Relaxed structures: amorphous SiO2/HfO2 with an oxide layer of 75% In and 25% Nb

Each slab has the added oxide between SiO2 below and HfO2 above. Learned potentials melted, quenched and relaxed it. DFT then relaxed only its middle, for up to 12 steps.

A slab (Hf24In6Nb2O110Si24), relaxed in r2SCAN:
166
Lattice="10.5 0 0 0 10.5 0 0 0 29" pbc="T T F"
O 3.967 4.629 5.086
O 3.258 1.998 5.322
O 1.226 3.705 5.378
O 4.621 7.228 5.419
Si 2.859 3.557 5.681
O 6.643 5.344 5.749
Si 5.016 5.669 5.833
O 9.648 1.973 6.15
O 9.304 4.615 6.129
O 6.356 9.007 6.084
O 3.869 9.921 6.138
O 8.404 7.239 6.187
O 8.76 9.915 6.311
Si 10.417 3.417 6.36
Si 4.815 8.59 6.353
Si 8.084 5.656 6.514
Si 3.644 0.997 6.568
Si 7.81 8.662 6.716
Si 8.967 0.831 7.098
O 5.014 1.647 7.157
O 2.965 3.715 7.293
O 4.716 5.544 7.411
O 2.458 1.23 7.71
O 7.546 1.38 7.657
O 0.539 3.223 7.879
O 4.599 8.04 7.883
O 8.011 5.58 8.143
O 2.336 6.853 8.066
Si 2.073 2.758 8.245
Si 6.07 1.26 8.304
Si 3.93 6.607 8.309
O 7.625 8.585 8.349
O 9.85 0.458 8.393
O 5.637 10.237 8.672
O 10.43 6.488 8.867
O 0.984 8.976 8.958
Si 1.222 7.409 9.103
O 5.943 2.359 9.438
Si 9.054 5.794 9.368
Si 6.597 9.191 9.493
Si 0.146 10.21 9.577
O 2.438 3.073 9.809
O 4.012 6.056 9.825
O 9.43 4.415 10.191
O 5.73 8.002 10.206
O 1.085 0.735 10.384
O 8.299 6.717 10.462
O 1.773 7.227 10.637
O 9.666 9.449 10.623
O 7.176 10.003 10.752
Si 5.963 2.739 10.986
Si 3.064 6.385 11.094
Si 3.016 3.515 11.259
O 4.61 3.54 11.296
O 7.159 3.763 11.263
Si 8.699 4.01 11.586
O 2.534 4.998 11.723
Si 5.465 7.823 11.785
O 6.09 1.444 11.882
Si 8.116 6.677 12.066
O 3.969 7.258 12.123
Si 9.447 9.344 12.207
In 1.67 0.654 12.292
Si 6.781 0.047 12.384
O 9.334 2.763 12.402
O 6.541 6.79 12.415
O 2.532 2.581 12.516
O 5.581 9.277 12.497
O 8.734 5.283 12.613
O 8.943 7.888 12.697
O 8.417 10.437 12.797
O 0.446 9.434 12.855
O 2.916 10.168 13.615
Si 9.892 2.628 13.916
O 6.348 0.414 14.033
O 0.614 1.527 13.993
O 0.212 4.007 14.281
Hf 1.637 8.739 14.406
In 2.154 3.096 14.587
In 4.741 9.719 14.561
O 1.329 6.805 14.845
O 6.28 8.285 14.923
O 8.969 2.074 15.127
O 3.431 8.139 15.233
O 8.412 6.634 15.269
In 10.183 5.659 15.491
O 3.385 4.39 15.586
O 5.804 2.868 15.75
O 0.706 9.773 15.7
In 6.985 1.2 15.814
Nb 6.818 7.066 16.029
O 5.229 5.986 16.197
Hf 2.969 6.364 16.195
Hf 10.4 0.921 16.289
O 1.393 2.364 16.449
O 5.221 10.264 16.597
O 8.825 4.495 16.69
O 8.485 10.421 16.65
O 1.222 5.298 16.873
Hf 4.995 3.997 17.009
O 3.214 7.658 17.828
O 7.064 7.993 17.764
O 7.159 2.28 17.929
O 10.097 7.635 17.894
O 3.615 2.699 18.004
Hf 1.788 3.749 18.017
O 10.064 2.786 18.146
O 3.489 5.189 18.109
Hf 4.478 9.28 18.116
O 0.063 0.095 18.206
Hf 8.906 9.185 18.199
Nb 8.297 3.869 18.255
O 6.492 4.873 18.305
O 2.953 10.371 18.555
O 8.797 5.304 19.438
O 5.33 0.006 19.483
O 1.372 5.206 19.527
Hf 3.099 6.575 19.544
In 6.915 6.641 19.53
O 8.464 0.103 19.636
Hf 3.536 1.432 19.553
Hf 10.173 1.434 19.605
Hf 10.389 6.623 19.566
Hf 6.809 1.309 19.67
O 1.63 2.312 19.876
O 4.98 7.595 19.866
O 5.202 2.553 20.146
O 8.515 2.654 20.119
O 1.566 7.77 20.105
O 8.64 7.9 20.057
O 3.345 1.379 21.726
O 6.842 1.381 21.724
O 10.34 1.379 21.721
O 3.344 6.63 21.725
O 6.838 6.63 21.726
O 10.343 6.629 21.722
O 3.346 3.906 21.917
O 6.839 3.907 21.919
O 10.344 3.904 21.917
O 3.345 9.156 21.918
O 6.841 9.158 21.916
O 10.343 9.156 21.917
Hf 1.595 2.791 22.205
Hf 5.092 2.789 22.209
Hf 8.592 2.791 22.206
Hf 1.593 8.042 22.203
Hf 5.093 8.039 22.207
Hf 8.592 8.042 22.206
Hf 3.345 0.126 23.309
Hf 6.843 0.127 23.308
Hf 10.344 0.129 23.306
Hf 3.345 5.376 23.308
Hf 6.842 5.375 23.31
Hf 10.344 5.376 23.305
O 1.589 1.422 23.679
O 5.097 1.42 23.684
O 8.595 1.421 23.681
O 1.596 4.228 23.732
O 5.091 4.226 23.74
O 8.592 4.226 23.732
O 1.59 6.67 23.675
O 5.093 6.669 23.683
O 8.595 6.668 23.676
O 1.595 9.48 23.73
O 5.094 9.477 23.735
O 8.592 9.478 23.732

A slab (Hf24In6Nb2O110Si24), relaxed in r2SCAN:
166
Lattice="10.5 0 0 0 10.5 0 0 0 30" pbc="T T F"
O 2.502 4.258 5.421
O 5.231 5.897 5.643
O 10.445 3.09 5.839
Si 3.899 4.96 6.07
O 7.493 2.953 6.265
O 7.966 6.501 6.3
Si 1.437 3.488 6.434
O 4.702 3.563 6.398
Si 9.06 3.06 6.78
Si 6.396 6.218 6.787
O 0.376 6.528 6.812
O 3.147 6.063 7.043
O 2.119 2.193 7.098
Si 6.14 3.351 7.147
Si 9.309 6.097 7.183
O 9.16 4.525 7.424
O 5.918 7.503 7.643
O 6.425 4.864 7.724
Si 1.668 5.991 7.733
O 9.197 1.808 7.813
O 1.319 4.409 7.794
O 5.834 2.175 8.217
O 5.696 10.062 8.381
O 3.481 0.656 8.463
O 9.209 6.753 8.631
Si 2.323 1.757 8.65
Si 6.169 8.598 8.802
Si 5.029 0.92 8.881
O 7.749 8.847 8.993
O 0.196 8.744 9.116
O 0.892 1.212 9.172
O 1.892 6.64 9.213
Si 9.854 1.72 9.295
Si 9.17 8.181 9.437
O 2.879 2.608 9.949
Si 1.234 7.857 10.023
O 5.53 7.963 10.143
O 8.935 0.653 10.176
O 9.62 3.133 10.158
O 5.069 1.257 10.459
O 0.26 6.91 10.883
O 2.292 8.683 10.883
O 9.055 8.654 11.022
Si 3.72 1.854 11.174
Si 8.364 10.086 11.288
Si 9.197 3.952 11.5
O 7.925 4.97 11.48
O 6.789 9.74 11.495
O 2.948 0.528 11.725
Si 5.893 8.387 11.674
Si 3.012 9.465 12.115
O 10.422 4.745 12.2
Si 0.41 6.314 12.348
O 4.019 2.832 12.39
O 6.679 7.177 12.447
O 4.497 8.839 12.369
O 8.894 2.895 12.747
O 8.661 0.287 12.754
Si 7.213 5.66 12.831
O 1.98 6.155 12.789
O 6.41 1.924 13.171
O 5.893 4.798 13.203
Si 7.972 1.659 13.329
O 10.175 7.364 13.274
O 2.189 9.297 13.493
Nb 5.118 3.237 13.988
O 8.268 5.508 14.088
Si 2.145 5.869 14.37
O 3.525 5.047 14.643
In 9.723 3.852 14.755
O 8.489 1.642 14.877
O 0.682 5.388 14.951
Si 2.006 8.87 15.034
O 3.711 2.365 15.136
In 9.552 7.043 15.139
O 0.801 2.546 15.176
O 2.393 7.272 15.223
O 8.074 8.57 15.341
In 9.257 10.245 15.412
O 6.191 3.193 15.473
O 0.457 9.066 15.484
O 3.066 9.655 15.985
Nb 2.276 2.694 16.269
O 4.958 7.868 16.325
In 4.126 5.932 16.466
O 9.057 3.834 16.728
In 7.571 2.376 16.827
In 7.02 7.631 16.884
O 2.514 4.459 17.025
Si 4.273 9.198 16.989
O 8.906 6.587 17.063
O 8.719 0.502 17.246
O 6.09 5.659 17.174
O 5.528 10.154 17.266
O 2.118 1.363 17.516
Hf 9.43 5.128 18.36
O 3.54 8.854 18.444
O 6.435 2.15 18.513
O 3.891 6.255 18.632
O 0.682 6.284 18.679
O 7.497 8.785 18.697
O 0.529 3.789 18.793
O 0.551 9.014 18.797
O 4.015 3.711 18.962
Hf 5.648 4.936 19.027
Hf 9.296 10.122 18.958
O 7.639 4.381 19.068
Hf 2.244 5.02 19.112
Hf 2.129 0.011 19.187
Hf 6.029 0.138 19.24
O 4.076 0.701 19.227
O 0.191 0.956 19.396
O 8.016 0.76 19.938
O 9.091 6.512 20.048
O 5.852 6.591 20.192
Hf 0.501 7.61 20.242
Hf 3.932 7.74 20.223
Hf 4.059 2.33 20.448
Hf 0.57 2.614 20.423
Hf 7.408 2.671 20.378
Hf 7.535 7.705 20.451
O 2.305 6.564 20.574
O 2.236 1.374 20.682
O 5.7 9.089 20.714
O 2.21 3.88 20.839
O 9.267 8.972 20.809
O 2.317 9.088 20.77
O 5.788 1.375 20.881
O 9.267 3.454 20.88
O 5.742 3.883 20.864
O 0.496 2.648 22.5
O 3.994 2.648 22.5
O 7.496 2.651 22.499
O 0.497 7.899 22.502
O 3.995 7.899 22.503
O 7.499 7.9 22.502
O 0.502 5.176 22.696
O 4.001 5.175 22.696
O 7.501 5.177 22.694
O 0.5 10.424 22.696
O 4 10.424 22.696
O 7.5 10.426 22.693
Hf 2.25 4.06 22.986
Hf 5.751 4.061 22.983
Hf 9.251 4.062 22.984
Hf 2.249 9.311 22.987
Hf 5.75 9.312 22.985
Hf 9.25 9.312 22.986
Hf 0.5 1.397 24.084
Hf 4.001 1.397 24.084
Hf 7.501 1.398 24.082
Hf 0.502 6.647 24.086
Hf 4.002 6.645 24.086
Hf 7.502 6.646 24.085
O 2.251 0.249 24.51
O 5.752 0.25 24.509
O 9.25 0.25 24.509
O 2.247 2.69 24.459
O 5.748 2.691 24.455
O 9.248 2.691 24.455
O 2.253 5.498 24.511
O 5.753 5.5 24.51
O 9.252 5.5 24.509
O 2.247 7.94 24.461
O 5.748 7.941 24.457
O 9.25 7.941 24.459

A slab (Hf24In6Nb2O110Si24), relaxed in r2SCAN:
166
Lattice="10.5 0 0 0 10.5 0 0 0 29" pbc="T T F"
O 4.016 4.548 5.184
O 1.372 5.433 5.303
O 9.2 5.596 5.256
O 5.059 8.904 5.264
O 6.581 5.103 5.39
O 3.246 7.139 5.363
O 7.426 7.683 5.429
O 5.934 2.507 5.547
O 7.062 10.428 5.502
O 2.529 9.743 5.642
O 8.515 2.015 5.651
O 0.161 3.307 5.823
Si 2.9 5.617 5.771
Si 7.759 6.128 5.838
Si 5.436 4.038 5.855
Si 3.629 8.592 5.935
Si 6.535 8.962 5.931
O 0.315 0.647 5.953
Si 0.003 4.905 5.977
Si 7.073 1.446 6.081
Si 9.963 1.967 6.353
Si 1.467 10.311 6.727
O 2.956 5.472 7.396
O 7.894 6.068 7.449
O 0.84 8.974 7.445
O 5.168 4.098 7.47
O 10.377 5.223 7.576
O 3.792 8.636 7.571
O 6.391 8.9 7.57
O 7.075 1.338 7.7
O 2.117 0.875 7.8
O 5.305 6.587 7.93
O 9.82 1.981 7.973
Si 4.356 5.309 8.195
O 4.625 1.343 8.279
Si 5.158 8.145 8.312
Si 9.157 5.873 8.429
O 8.947 10.04 8.412
Si 8.533 1.11 8.54
Si 10.171 8.924 8.688
O 9.599 7.38 8.862
Si 3.173 0.986 8.979
O 8.629 4.735 9.53
Si 5.169 2.158 9.616
O 6.242 3.359 9.676
O 4.163 5.145 9.78
O 8.339 1.928 9.934
O 3.455 2.48 9.885
O 5.31 8.472 9.867
O 0.25 9.405 10.072
O 3.06 10.416 10.114
Si 7.811 3.46 10.174
O 2.565 7.039 10.53
O 5.533 1.197 10.87
In 1.975 8.911 10.945
Si 3.632 6.002 11.087
Si 5.541 8.247 11.449
In 2.799 2.97 11.839
O 7.819 3.641 11.775
O 4.885 6.811 11.815
O 7.112 8.284 11.875
O 3.107 4.904 12.154
O 4.807 9.482 12.215
Si 5.015 0.603 12.308
O 1.109 2.066 12.637
O 3.667 1.353 12.793
O 8.068 6.054 12.773
O 1.492 8.874 12.891
Si 8.099 4.49 13.104
Si 7.921 7.617 13.114
O 6.194 0.93 13.376
O 9.34 8.325 13.389
O 9.481 4.094 13.813
Si 0.294 8.906 13.906
O 6.833 4.061 14.137
Nb 1.621 1.646 14.338
O 0.034 10.479 14.359
O 6.972 7.728 14.461
O 2.636 3.178 14.669
Hf 6.761 2.07 14.867
O 2.516 0.161 15.243
O 0.715 8.09 15.264
O 7.766 0.35 15.568
O 0.353 2.237 15.663
Hf 9.94 4.281 15.742
O 4.9 9.599 15.676
Hf 6.822 9.172 15.79
In 6.561 5.334 15.911
In 2.966 4.729 15.951
O 5.332 2.286 16.103
O 8.293 2.819 16.074
O 1.054 5.519 16.1
O 8.544 5.613 16.069
In 9.835 0.367 16.244
O 4.614 5.993 16.174
Si 3.524 10.095 16.315
O 8.573 8.441 16.7
Hf 1.09 7.564 17.082
O 2.972 8.809 17.272
O 3.678 0.649 17.562
O 0.327 9.475 17.602
O 3.342 3.693 17.767
O 6.453 3.924 17.837
O 6.336 8.971 17.844
O 9.836 3.937 17.861
O 6.656 6.557 17.858
In 4.526 7.418 17.911
Hf 8.218 2.668 18.044
Hf 4.862 2.345 18.104
O 9.337 1.024 18.241
O 2.515 6.413 18.176
O 10.078 6.867 18.346
Nb 8.176 7.657 18.31
O 6.706 1.329 18.446
Hf 3.078 4.881 19.379
Hf 9.931 5.073 19.442
Hf 2.986 10.248 19.418
Hf 10.432 10.288 19.427
O 1.445 0.985 19.547
Hf 6.444 5.116 19.48
Hf 6.231 10.2 19.481
O 4.738 6.15 19.565
O 8.246 9.076 19.716
O 4.626 0.962 19.769
O 8.182 6.237 19.779
O 4.646 8.895 19.83
O 4.823 3.638 19.889
O 8.268 3.675 19.893
O 1.234 4.232 19.899
O 1.387 8.897 19.937
O 3.017 4.85 21.55
O 10.018 4.85 21.548
O 6.519 4.851 21.549
O 3.016 10.102 21.561
O 6.519 10.101 21.559
O 10.016 10.102 21.564
O 3.018 2.321 21.749
O 6.515 2.322 21.75
O 10.016 2.323 21.75
O 3.017 7.576 21.754
O 6.516 7.575 21.753
O 10.017 7.575 21.754
Hf 1.267 3.436 22.031
Hf 4.767 3.435 22.033
Hf 8.266 3.437 22.031
Hf 1.267 8.69 22.046
Hf 4.768 8.688 22.044
Hf 8.267 8.689 22.045
Hf 3.017 0.853 23.144
Hf 6.516 0.851 23.143
Hf 10.015 0.854 23.145
Hf 3.017 6.098 23.136
Hf 6.516 6.098 23.136
Hf 10.016 6.096 23.136
O 1.266 4.802 23.506
O 4.768 4.801 23.506
O 8.269 4.803 23.506
O 1.268 10.056 23.521
O 4.771 10.054 23.518
O 8.265 10.056 23.52
O 1.267 1.998 23.561
O 4.765 1.996 23.564
O 8.265 1.998 23.562
O 1.267 7.242 23.565
O 4.765 7.242 23.566
O 8.265 7.243 23.564

A slab (Hf24In6Nb2O110Si24), relaxed in r2SCAN:
166
Lattice="10.5 0 0 0 10.5 0 0 0 29" pbc="T T F"
O 6.726 3.791 5.085
O 4.233 2.712 5.154
O 1.91 1.123 5.544
O 9.252 4.657 5.581
O 4.84 5.424 5.748
Si 5.255 3.833 5.77
O 0.233 6.815 5.898
O 0.331 9.541 5.92
Si 3.357 1.663 6.071
Si 7.985 3.82 6.112
O 4.16 0.255 6.298
O 8.288 2.269 6.431
O 8.543 8.26 6.373
Si 10.364 5.351 6.536
Si 10.164 8.204 6.533
Si 1.011 0.326 6.646
O 1.026 4.237 6.679
O 6.202 9.382 6.772
O 4.175 7.852 6.904
Si 4.406 6.244 7.114
Si 4.647 9.438 7.152
O 10.489 1.35 7.351
O 2.946 2.609 7.352
O 5.408 3.419 7.366
Si 7.622 9.087 7.426
O 7.623 4.59 7.503
O 3.037 5.492 7.505
Si 8.918 1.454 7.669
Si 2.288 4.052 7.68
O 8.337 10.475 7.763
O 1.908 10.267 7.87
O 9.9 5.67 8.068
O 10.433 8.205 8.147
O 5.475 5.844 8.323
Si 6.268 4.406 8.356
O 4.267 9.809 8.693
O 7.386 8.302 8.811
O 8.599 2.178 9.067
Si 10.288 6.881 9.074
Si 2.77 10.101 9.218
O 2.081 4.041 9.304
O 6.256 3.979 9.849
O 1.065 6.376 9.905
O 2.729 0.986 10.023
O 2.351 8.836 10.159
O 9.253 7.237 10.251
Si 7.733 7.803 10.302
Si 1.976 5.17 10.453
Si 8.448 2.129 10.714
O 3.284 6.209 10.81
O 6.847 6.6 10.84
O 6.852 1.885 11.078
O 4.34 2.851 11.168
Si 5.924 3.18 11.2
O 8.932 3.529 11.302
Si 2.81 7.811 11.324
O 7.598 9.102 11.268
Si 3.39 1.54 11.386
O 9.056 0.794 11.46
O 1.595 4.462 11.824
In 5.221 6.125 11.865
O 4.283 8.192 11.924
O 4.332 0.384 11.985
Si 8.262 10.151 12.317
O 2.194 1.942 12.36
O 6.274 4.247 12.371
O 1.681 7.61 12.44
Si 1.68 3.334 13.022
In 8.419 4.592 12.974
Nb 5.301 9.645 13.062
O 6.927 0.144 13.166
O 10.089 5.846 13.41
O 9.228 9.425 13.39
O 0.175 3.004 13.516
O 6.286 8.023 13.574
O 4.699 6.007 13.858
Nb 0.733 7.082 14.093
O 2.648 3.795 14.177
Si 5.907 6.839 14.601
O 4.365 9.807 14.58
O 8.436 3.275 14.665
O 7.238 5.917 14.674
O 1.319 9.15 14.662
Si 9.996 2.744 14.975
O 2.233 6.62 15.145
Hf 9.965 9.686 15.207
O 10.083 1.157 15.348
In 3.63 4.974 15.453
O 10.041 7.548 15.535
In 3.048 8.612 15.711
O 5.119 7.322 15.945
O 0.135 3.692 16.065
O 5.33 3.884 16.077
In 7.341 4.416 16.083
O 9.139 9.592 17.072
O 8.714 5.052 17.485
O 3.673 5.465 17.567
O 3.758 9.106 17.573
In 10.336 7.384 17.687
O 1.092 9.146 17.706
O 3.853 1.981 17.817
O 9.073 2.073 17.848
O 1.098 2 17.925
O 6.341 2.001 17.898
O 0.887 5.597 17.902
O 6.254 5.576 17.912
O 6.268 9.081 17.909
Hf 5.007 3.7 18.132
Hf 10.323 3.768 18.064
Hf 5.114 7.294 18.079
Hf 5.053 0.33 18.235
Hf 10.283 0.428 18.165
O 8.77 7.352 19.033
Hf 7.732 5.511 19.323
Hf 2.353 5.574 19.299
Hf 2.367 9.013 19.327
Hf 7.663 9.04 19.349
Hf 2.471 2.051 19.36
Hf 7.738 2.088 19.371
O 3.61 7.298 19.407
O 3.611 0.213 19.606
O 8.843 0.205 19.562
O 3.566 3.843 19.551
O 8.882 3.842 19.669
O 1.07 0.247 19.808
O 6.317 0.311 19.827
O 1.097 3.802 19.778
O 6.339 3.794 19.766
O 6.35 7.312 19.806
O 1.114 7.363 19.805
O 2.236 2.057 21.467
O 7.486 2.059 21.466
O 2.233 5.547 21.468
O 7.485 5.549 21.468
O 2.232 9.048 21.464
O 7.482 9.053 21.462
O 4.958 2.049 21.667
O 10.207 2.051 21.66
O 4.956 5.547 21.667
O 10.206 5.55 21.664
O 4.953 9.045 21.66
O 10.205 9.051 21.655
Hf 0.82 0.301 21.946
Hf 6.067 0.297 21.948
Hf 0.819 7.3 21.947
Hf 0.822 3.8 21.951
Hf 6.073 3.799 21.954
Hf 6.068 7.297 21.95
Hf 8.733 9.049 23.046
Hf 3.484 2.047 23.054
Hf 8.734 2.049 23.05
Hf 3.482 5.544 23.055
Hf 8.734 5.55 23.053
Hf 3.481 9.043 23.051
O 2.186 0.301 23.42
O 7.437 0.303 23.42
O 2.189 3.799 23.428
O 7.44 3.802 23.429
O 2.185 7.296 23.423
O 7.437 7.304 23.421
O 4.626 0.292 23.473
O 9.878 0.297 23.471
O 4.632 3.795 23.48
O 9.881 3.798 23.474
O 4.627 7.297 23.478
O 9.878 7.303 23.472

A slab (Hf24In6Nb2O110Si24), relaxed in r2SCAN:
166
Lattice="10.5 0 0 0 10.5 0 0 0 30" pbc="T T F"
O 2.177 1.953 5.317
O 4.917 3.121 5.579
O 10.025 1.533 5.735
O 7.594 2.522 5.831
O 1.139 9.95 5.837
O 7.888 10.375 5.964
Si 1.027 1.058 6.095
Si 3.613 2.255 6.09
O 4.228 0.771 6.264
Si 8.544 1.323 6.38
Si 6.32 3.353 6.416
O 6.665 4.953 6.423
O 7.317 7.693 6.361
O 0.892 7.412 6.575
O 9.104 5.886 6.696
O 3.289 8.769 6.715
O 0.946 4.78 6.918
Si 1.653 8.799 6.884
Si 7.544 6.204 7.003
Si 7.343 9.203 6.964
Si 0.102 6.146 7.225
Si 4.272 9.977 7.233
O 3.107 3.1 7.39
O 5.803 9.532 7.356
O 1.308 1.248 7.701
O 6.145 2.661 7.894
Si 2.081 4.221 7.925
O 8.712 1.345 8.024
O 8.376 9.32 8.244
O 3.034 5.487 8.281
O 1.35 9.315 8.426
O 3.615 0.023 8.618
O 7.179 6.339 8.582
Si 2.012 0.276 8.812
O 10.498 6.438 8.805
Si 8.544 0.18 9.148
O 1.412 3.74 9.338
Si 6.045 3.115 9.469
O 5.578 4.647 9.587
Si 3.395 6.155 9.725
Si 6.196 6.129 9.824
O 4.79 6.962 9.757
O 2.26 7.294 10.015
O 9.808 0.22 10.113
O 7.286 0.248 10.174
O 7.52 3.091 10.181
Si 0.695 6.915 10.181
O 1.769 0.169 10.428
O 4.978 2.277 10.376
O 0.009 8.284 10.739
Si 1.637 4.278 10.877
O 3.119 5.007 10.87
Si 0.387 9.885 10.928
O 7.015 6.447 11.134
O 0.612 5.593 11.156
Si 7.346 0.437 11.798
Si 7.722 3.227 11.809
O 1.361 3.151 11.948
Si 5.093 2.214 12.03
O 8.276 1.724 12.244
O 8.695 4.378 12.249
O 5.845 0.762 12.311
O 6.211 3.349 12.429
In 8.019 7.612 12.376
O 8.211 9.744 12.494
O 0.543 10.053 12.52
O 3.74 2.396 12.848
O 4.465 8.905 12.802
In 2.574 9.525 12.975
O 9.73 6.991 13.363
O 1.742 7.697 13.54
In 10.079 4.789 13.588
Nb 1.978 2.479 13.863
O 6.764 7.843 13.874
In 9.529 0.272 14.04
O 0.232 1.974 13.954
O 1.554 4.525 14.047
Si 5.268 8.289 14.052
O 2.579 0.54 14.322
Si 0.298 7.732 14.331
In 2.616 6.077 14.748
O 4.456 6.99 14.662
O 10.421 9.102 15.091
O 8.813 5.139 15.229
O 5.222 9.205 15.456
O 8.425 0.948 15.58
O 0.682 6.771 15.62
In 3.981 0.327 15.848
O 2.191 2.663 15.761
O 5.04 2.061 15.865
O 3.482 5.752 16.572
O 6.574 6.689 16.567
O 2.833 8.58 16.554
Nb 7.765 5.335 16.677
Hf 4.572 7.546 16.739
O 6.967 3.627 16.856
Si 5.648 2.659 17.205
Hf 0.893 8.184 17.168
O 10.041 3.077 17.267
Hf 8.668 1.554 17.369
O 0.07 0.532 17.526
Hf 1.464 2.029 17.527
O 3.068 0.756 17.655
O 6.555 1.444 17.906
O 4.615 3.523 18.127
O 8.777 5.572 18.293
O 1.629 6.659 18.316
O 9.68 8.201 18.261
Hf 3.273 5.007 18.41
O 4.719 6.586 18.534
O 1.602 3.796 18.623
O 5.034 9.295 18.66
O 8.486 0.095 18.88
O 1.578 9.215 18.94
Hf 10.052 4.076 19.062
Hf 6.548 0.014 19.425
O 8.732 2.649 19.476
Hf 10.359 10.216 19.538
Hf 3.318 10.365 19.494
O 1.461 1.269 19.643
O 4.917 1.133 19.927
Hf 8.726 7.216 19.899
O 7.099 8.554 20.042
Hf 1.667 7.456 20.178
Hf 5.333 7.499 20.152
O 3.103 5.745 20.325
O 10.314 5.79 20.292
O 6.861 6.018 20.357
O 3.434 8.46 20.482
O 10.288 8.453 20.649
O 10.41 3.329 21.118
O 3.333 3.185 21.229
O 6.786 3.237 21.269
O 6.981 0.691 21.376
O 10.166 0.727 21.391
O 3.1 0.602 21.453
Hf 1.614 2.202 21.616
Hf 8.558 2.312 21.607
Hf 5.08 2.264 21.667
O 1.555 6.693 22.058
O 5.057 6.693 22.053
O 8.569 6.689 22.057
Hf 3.326 5.159 22.255
Hf 6.831 5.157 22.255
Hf 10.327 5.156 22.257
O 1.56 9.264 22.735
O 5.065 9.265 22.723
O 8.56 9.26 22.738
O 1.575 4.17 22.754
O 5.077 4.173 22.752
O 8.575 4.166 22.762
Hf 3.307 10.365 23.272
Hf 6.808 10.364 23.284
Hf 10.305 10.362 23.282
O 1.565 1.2 23.437
O 5.064 1.2 23.439
O 8.566 1.196 23.455
Hf 1.562 7.596 23.864
Hf 5.063 7.601 23.858
Hf 8.566 7.592 23.865
O 3.316 6.345 23.996
O 6.816 6.347 23.993
O 10.317 6.341 24.002
O 3.318 8.787 24.575
O 6.806 8.785 24.584
O 10.312 8.782 24.584
